Relaxed structures: Ba2CuO2F

In Ba2CuO2F, every Cu atom was replaced by Li or Au. Each began in the structure of Ba2CuO2F, and the atoms and the lattice relaxed within its symmetry.

Ba2CuO2F (R-3m), relaxed in HSE06:
{"group": "R-3m", "cell": {"a": 4.18, "c": 25.981}, "sites": [["Ba", "6c", 0, 0, 0.2343], ["Cu", "3a", 0, 0, 0], ["F", "3b", 0, 0, 0.5], ["O", "6c", 0, 0, 0.0694]]}

Ba2CuO2F (R-3m), relaxed in PBEsol:
{"group": "R-3m", "cell": {"a": 4.167, "c": 25.199}, "sites": [["Ba", "6c", 0, 0, 0.2333], ["Cu", "3a", 0, 0, 0], ["F", "3b", 0, 0, 0.5], ["O", "6c", 0, 0, 0.0708]]}

Ba2CuO2F (R-3m), relaxed in r2SCAN+rVV10:
{"group": "R-3m", "cell": {"a": 4.227, "c": 24.441}, "sites": [["Ba", "6c", 0, 0, 0.2316], ["Cu", "3a", 0, 0, 0], ["F", "3b", 0, 0, 0.5], ["O", "6c", 0, 0, 0.0731]]}

Ba2LiO2F (R-3m), relaxed in PBEsol:
{"group": "R-3m", "cell": {"a": 4.027, "c": 26.861}, "sites": [["Ba", "6c", 0, 0, 0.2322], ["F", "3b", 0, 0, 0.5], ["Li", "3a", 0, 0, 0], ["O", "6c", 0, 0, 0.0661]]}

Ba2LiO2F (R-3m), relaxed in r2SCAN:
{"group": "R-3m", "cell": {"a": 4.076, "c": 26.854}, "sites": [["Ba", "6c", 0, 0, 0.2322], ["F", "3b", 0, 0, 0.5], ["Li", "3a", 0, 0, 0], ["O", "6c", 0, 0, 0.0661]]}

Ba2LiO2F (R-3m), relaxed in r2SCAN+rVV10:
{"group": "R-3m", "cell": {"a": 4.065, "c": 26.579}, "sites": [["Ba", "6c", 0, 0, 0.2315], ["F", "3b", 0, 0, 0.5], ["Li", "3a", 0, 0, 0], ["O", "6c", 0, 0, 0.0667]]}

Ba2AuO2F (R-3m), relaxed in PBEsol:
{"group": "R-3m", "cell": {"a": 4.222, "c": 25.511}, "sites": [["Au", "3a", 0, 0, 0], ["Ba", "6c", 0, 0, 0.2308], ["F", "3b", 0, 0, 0.5], ["O", "6c", 0, 0, 0.078]]}

Ba2AuO2F (R-3m), relaxed in r2SCAN:
{"group": "R-3m", "cell": {"a": 4.289, "c": 25.173}, "sites": [["Au", "3a", 0, 0, 0], ["Ba", "6c", 0, 0, 0.23], ["F", "3b", 0, 0, 0.5], ["O", "6c", 0, 0, 0.0795]]}

Ba2AuO2F (R-3m), relaxed in r2SCAN+rVV10 (doubtful: it relaxed to a cell whose proportions differ from the given one's by over 8%):
{"group": "R-3m", "cell": {"a": 4.341, "c": 23.663}, "sites": [["Au", "3a", 0, 0, 0], ["Ba", "6c", 0, 0, 0.2273], ["F", "3b", 0, 0, 0.5], ["O", "6c", 0, 0, 0.0845]]}
